Relaxed structures: P63/mmc Ta2AlC(0001) on P63/mmc Ta3AlC2(0001)

7 cells of Ta2AlC(0001) on 7 of Ta3AlC2(0001), with [5-1-40] along [5-4-10]; the film is strained by +0.4% and +0.4% in the plane and +0.1% along its normal. The learned potential PET-MAD placed the film on the substrate, for up to three pairs of terminations. DFT then relaxed up to 6 Å on each side of the interface, with the rest of the substrate held and the rest of the film rigid, and the same atoms of each slab alone.

The interface (28 Al, 42 C and 70 Ta atoms), relaxed in r2SCAN+rVV10:
140
Lattice="-1.5407 8.0054 0 -6.1626 -5.337 0 0 0 44.8" pbc="T T F"
Al -4.622 -2.675 6.879
Al -6.162 -0.006 6.879
Al -3.081 -0.006 6.879
Al -4.622 2.662 6.879
Al -1.54 2.662 6.879
Al -3.081 5.331 6.879
Al -1.54 7.999 6.879
Ta -6.166 -3.557 9.075
Ta -4.625 -0.888 9.075
Ta -1.544 -0.888 9.075
Ta -6.166 1.78 9.075
Ta -3.085 1.78 9.075
Ta -4.625 4.449 9.075
Ta -1.544 4.449 9.075
C -6.164 -1.779 10.319
C -3.083 -1.779 10.319
C -4.624 0.889 10.319
C -1.542 0.889 10.319
C -6.164 3.558 10.319
C -3.083 3.558 10.319
C -1.542 6.226 10.319
Ta -4.622 -2.668 11.63
Ta -6.163 0 11.63
Ta -3.081 0 11.63
Ta 0 0 11.63
Ta -4.622 2.669 11.63
Ta -1.541 2.668 11.63
Ta -3.081 5.337 11.63
C -6.163 -3.558 12.938
C -4.622 -0.889 12.938
C -1.541 -0.889 12.938
C -6.163 1.779 12.938
C -3.081 1.779 12.938
C -4.622 4.448 12.938
C -1.541 4.447 12.938
Ta -6.163 -1.779 14.206
Ta -3.081 -1.779 14.206
Ta -4.622 0.89 14.206
Ta -1.541 0.889 14.206
Ta -6.163 3.558 14.206
Ta -3.081 3.558 14.206
Ta -1.541 6.227 14.206
Al -4.622 -2.668 16.419
Al -6.163 0 16.419
Al -3.081 0 16.419
Al 0 0 16.419
Al -4.622 2.669 16.419
Al -1.541 2.668 16.419
Al -3.081 5.337 16.419
Ta -6.163 -1.779 18.632
Ta -3.081 -1.779 18.632
Ta -4.622 0.89 18.632
Ta -1.541 0.889 18.632
Ta -6.163 3.558 18.632
Ta -3.081 3.558 18.632
Ta -1.541 6.227 18.632
C -6.166 -3.554 19.889
C -4.613 -0.888 19.888
C -1.538 -0.9 19.889
C -6.157 1.775 19.885
C -3.073 1.78 19.893
C -1.538 4.438 19.89
C -4.626 4.452 19.888
Ta -4.623 -2.666 21.202
Ta -6.158 -0.004 21.207
Ta -3.067 -0.006 21.2
Ta -7.7 2.661 21.204
Ta -4.62 2.667 21.214
Ta -1.539 2.666 21.215
Ta -3.085 5.32 21.195
C -6.141 -1.766 22.536
C -3.077 -1.786 22.518
C -4.602 0.915 22.483
C -1.521 0.854 22.542
C -6.198 3.549 22.485
C -3.105 3.556 22.532
C -1.513 6.188 22.487
Ta -6.167 -3.553 23.797
Ta -1.466 -0.999 23.753
Ta -4.564 -0.79 23.755
Ta -6.149 1.768 23.78
Ta -3.05 1.779 23.791
Ta -4.724 4.428 23.759
Ta -1.538 4.405 23.798
Ta -4.848 -1.692 26.324
Ta -2.064 -0.353 26.332
Ta -7.24 0.372 26.276
Ta -4.422 1.466 26.274
Ta -1.52 2.62 26.311
Ta -6.783 3.357 26.277
Ta -3.829 4.558 26.327
C -5.486 0.048 27.523
C -5.014 3.143 27.525
C -1.773 7.343 27.529
C -5.94 -3.008 27.587
C -3.062 -1.829 27.551
C -2.651 1.26 27.588
C -2.141 4.28 27.588
Ta -4.156 -3.227 28.804
Ta -6.571 -1.306 28.814
Ta -3.732 -0.171 28.813
Ta -0.86 0.967 28.811
Ta -6.143 1.738 28.791
Ta -3.289 2.883 28.812
Ta -2.837 5.94 28.806
Al -4.825 -1.568 31.03
Al -1.963 -0.425 31.03
Al -7.246 0.338 31.03
Al -4.384 1.481 31.03
Al -1.523 2.625 31.03
Al -6.805 3.387 31.03
Al -3.944 4.531 31.03
Ta -4.165 -3.221 33.256
Ta -6.586 -1.315 33.256
Ta -3.725 -0.171 33.256
Ta -0.864 0.973 33.256
Ta -6.146 1.735 33.256
Ta -3.285 2.878 33.256
Ta -2.845 5.928 33.256
C -5.925 -2.967 34.517
C -3.064 -1.824 34.517
C -5.485 0.082 34.517
C -2.624 1.226 34.517
C -5.045 3.132 34.517
C -2.183 4.276 34.517
C -1.743 7.325 34.517
Ta -4.826 -1.569 35.763
Ta -1.965 -0.426 35.763
Ta -7.247 0.337 35.763
Ta -4.386 1.48 35.763
Ta -1.525 2.624 35.763
Ta -6.807 3.386 35.763
Ta -3.946 4.53 35.763
Al -4.158 -3.227 37.982
Al -6.58 -1.321 37.982
Al -3.718 -0.177 37.982
Al -0.857 0.966 37.982
Al -6.139 1.729 37.982
Al -3.278 2.872 37.982
Al -2.838 5.922 37.982

The strained slab of P63/mmc Ta2AlC(0001) alone (14 Al, 14 C and 28 Ta atoms), relaxed in r2SCAN+rVV10:
56
Lattice="-1.5407 8.0054 0 -6.1626 -5.337 0 0 0 25.6" pbc="T T F"
Ta -5.075 -2.164 7.003
Ta -2.214 -1.02 7.003
Ta -4.635 0.886 7.003
Ta -1.774 2.03 7.003
Ta -7.056 2.792 7.003
Ta -4.195 3.936 7.003
Ta -1.333 5.079 7.003
C -6.165 -3.562 8.195
C -3.304 -2.418 8.195
C -5.725 -0.512 8.195
C -2.864 0.632 8.195
C -5.285 2.538 8.195
C -2.424 3.681 8.195
C -1.983 6.731 8.195
Ta -6.816 -1.906 9.454
Ta -3.955 -0.762 9.454
Ta -1.094 0.381 9.454
Ta -6.376 1.144 9.454
Ta -3.515 2.287 9.454
Ta -5.936 4.193 9.454
Ta -3.075 5.337 9.454
Al -5.066 -2.161 11.689
Al -2.204 -1.017 11.689
Al -4.625 0.889 11.689
Al -1.764 2.032 11.689
Al -7.046 2.795 11.689
Al -4.185 3.938 11.689
Al -1.324 5.082 11.689
Ta -4.406 -3.813 13.915
Ta -3.966 -0.764 13.915
Ta -1.105 0.38 13.915
Ta -6.387 1.143 13.915
Ta -3.526 2.286 13.915
Ta -0.665 3.43 13.915
Ta -3.086 5.336 13.915
C -6.166 -3.56 15.177
C -3.305 -2.416 15.177
C -5.726 -0.51 15.177
C -2.865 0.634 15.177
C -5.286 2.54 15.177
C -2.424 3.683 15.177
C -1.984 6.733 15.177
Ta -5.067 -2.162 16.422
Ta -2.206 -1.018 16.422
Ta -4.627 0.888 16.422
Ta -1.766 2.032 16.422
Ta -7.048 2.794 16.422
Ta -4.187 3.938 16.422
Ta -1.325 5.081 16.422
Al -6.82 -1.913 18.641
Al -3.959 -0.77 18.641
Al -1.098 0.374 18.641
Al -6.38 1.136 18.641
Al -3.519 2.28 18.641
Al -5.94 4.186 18.641
Al -3.079 5.33 18.641

The interface (28 Al, 42 C and 70 Ta atoms), relaxed in r2SCAN+rVV10:
140
Lattice="-1.5407 8.0054 0 -6.1626 -5.337 0 0 0 44.8" pbc="T T F"
Al -4.622 -2.675 6.952
Al -6.162 -0.006 6.952
Al -3.081 -0.006 6.952
Al -4.622 2.662 6.952
Al -1.54 2.662 6.952
Al -3.081 5.331 6.952
Al -1.54 7.999 6.952
Ta -6.166 -3.557 9.147
Ta -4.625 -0.888 9.147
Ta -1.544 -0.888 9.147
Ta -6.166 1.78 9.147
Ta -3.085 1.78 9.147
Ta -4.625 4.449 9.147
Ta -1.544 4.449 9.147
C -6.164 -1.779 10.392
C -3.083 -1.779 10.392
C -4.624 0.889 10.392
C -1.542 0.889 10.392
C -6.164 3.558 10.392
C -3.083 3.558 10.392
C -1.542 6.226 10.392
Ta -4.622 -2.668 11.703
Ta -6.163 0 11.703
Ta -3.081 0 11.703
Ta 0 0 11.703
Ta -4.622 2.669 11.703
Ta -1.541 2.668 11.703
Ta -3.081 5.337 11.703
C -6.163 -3.558 13.01
C -4.622 -0.889 13.01
C -1.541 -0.889 13.01
C -6.163 1.779 13.01
C -3.081 1.779 13.01
C -4.622 4.448 13.01
C -1.541 4.447 13.01
Ta -6.163 -1.779 14.278
Ta -3.081 -1.779 14.278
Ta -4.622 0.89 14.278
Ta -1.541 0.889 14.278
Ta -6.163 3.558 14.278
Ta -3.081 3.558 14.278
Ta -1.541 6.227 14.278
Al -4.622 -2.668 16.491
Al -6.163 0 16.491
Al -3.081 0 16.491
Al 0 0 16.491
Al -4.622 2.669 16.491
Al -1.541 2.668 16.491
Al -3.081 5.337 16.491
Ta -6.163 -1.779 18.704
Ta -3.081 -1.779 18.704
Ta -4.622 0.89 18.704
Ta -1.541 0.889 18.704
Ta -6.163 3.558 18.704
Ta -3.081 3.558 18.704
Ta -1.541 6.227 18.704
C -6.163 -3.564 19.969
C -4.622 -0.887 19.972
C -1.545 -0.89 19.97
C -6.168 1.774 19.972
C -3.075 1.779 19.969
C -4.622 4.445 19.966
C -1.537 4.442 19.973
Ta -4.626 -2.673 21.285
Ta -6.164 -0.006 21.296
Ta -3.083 0.001 21.29
Ta -4.622 2.662 21.278
Ta -1.535 2.659 21.287
Ta -3.084 5.332 21.277
Ta -1.547 7.996 21.287
C -6.137 -1.805 22.596
C -3.1 -1.777 22.575
C -4.621 0.915 22.595
C -1.541 0.882 22.638
C -6.158 3.534 22.573
C -3.068 3.562 22.57
C -1.566 6.204 22.592
Ta -4.612 -0.841 23.846
Ta -6.214 1.754 23.845
Ta -4.619 4.439 23.804
Ta -1.502 4.399 23.84
Ta -6.114 -3.59 23.861
Ta -1.575 -0.934 23.855
Ta -3.081 1.822 23.854
Al -3.992 -2.212 26.118
Al -6.164 -0.007 26.137
Al -5.359 3.002 26.118
Al -2.999 4.566 26.114
Al -0.365 -0.231 26.164
Al -3.104 0.391 26.155
Al -1.189 2.478 26.163
Ta -4.938 -3.351 28.406
Ta -4.453 -0.314 28.432
Ta -6.787 1.64 28.429
Ta -3.927 2.755 28.411
Ta -1.169 3.983 28.432
Ta -3.569 5.9 28.409
Ta -1.571 0.871 28.496
C -4.649 4.446 29.592
C -5.963 -4.724 29.701
C -5.548 -1.674 29.664
C -2.683 -0.501 29.71
C -5.054 1.392 29.667
C -2.205 2.552 29.697
C -1.795 5.621 29.667
Ta -3.764 -1.91 30.914
Ta -0.895 -0.761 30.928
Ta -6.176 0.012 30.92
Ta -3.326 1.162 30.931
Ta -0.453 2.302 30.93
Ta -5.728 3.064 30.907
Ta -2.886 4.216 30.912
Al -4.858 -3.305 33.145
Al -4.418 -0.255 33.145
Al -1.557 0.888 33.145
Al -6.839 1.651 33.145
Al -3.978 2.794 33.145
Al -1.117 3.938 33.145
Al -3.538 5.844 33.145
Ta -3.76 -1.905 35.348
Ta -0.898 -0.762 35.348
Ta -6.181 0.001 35.348
Ta -3.319 1.144 35.348
Ta -0.458 2.288 35.348
Ta -5.74 3.05 35.348
Ta -2.879 4.194 35.348
C -5.961 -4.7 36.6
C -5.52 -1.651 36.6
C -2.659 -0.507 36.6
C -5.08 1.399 36.6
C -2.219 2.543 36.6
C -4.64 4.449 36.6
C -1.779 5.592 36.6
Ta -4.861 -3.304 37.877
Ta -4.421 -0.254 37.877
Ta -1.56 0.89 37.877
Ta -6.842 1.652 37.877
Ta -3.981 2.796 37.877
Ta -1.119 3.939 37.877
Ta -3.54 5.845 37.877

The strained slab of P63/mmc Ta2AlC(0001) alone (14 Al, 14 C and 28 Ta atoms), relaxed in r2SCAN+rVV10:
56
Lattice="-1.5407 8.0054 0 -6.1626 -5.337 0 0 0 25.6" pbc="T T F"
Al -3.765 -1.896 6.984
Al -0.903 -0.752 6.983
Al -6.185 0.01 6.983
Al -3.324 1.154 6.984
Al -0.463 2.298 6.983
Al -5.745 3.061 6.983
Al -2.885 4.204 6.983
Ta -4.883 -3.308 9.194
Ta -4.443 -0.259 9.194
Ta -1.582 0.885 9.194
Ta -6.864 1.648 9.194
Ta -4.003 2.791 9.194
Ta -1.142 3.935 9.194
Ta -3.563 5.841 9.194
C -5.975 -4.692 10.442
C -5.535 -1.642 10.442
C -2.674 -0.498 10.442
C -5.095 1.408 10.442
C -2.233 2.551 10.442
C -4.654 4.457 10.442
C -1.793 5.601 10.442
Ta -3.768 -1.883 11.698
Ta -0.907 -0.74 11.698
Ta -6.189 0.023 11.698
Ta -3.328 1.166 11.698
Ta -0.467 2.31 11.698
Ta -5.749 3.072 11.698
Ta -2.888 4.216 11.698
Al -4.871 -3.297 13.909
Al -4.431 -0.247 13.909
Al -1.569 0.897 13.909
Al -6.852 1.659 13.909
Al -3.99 2.803 13.909
Al -1.129 3.946 13.909
Al -3.55 5.852 13.909
Ta -3.772 -1.897 16.112
Ta -0.911 -0.753 16.112
Ta -6.193 0.009 16.112
Ta -3.332 1.153 16.112
Ta -0.471 2.296 16.112
Ta -5.753 3.059 16.112
Ta -2.892 4.202 16.112
C -5.973 -4.692 17.364
C -5.533 -1.642 17.364
C -2.672 -0.499 17.364
C -5.093 1.408 17.364
C -2.232 2.551 17.364
C -4.652 4.457 17.364
C -1.791 5.601 17.364
Ta -4.874 -3.295 18.64
Ta -4.433 -0.246 18.64
Ta -1.572 0.898 18.64
Ta -6.854 1.661 18.64
Ta -3.993 2.804 18.64
Ta -1.132 3.948 18.64
Ta -3.553 5.854 18.64
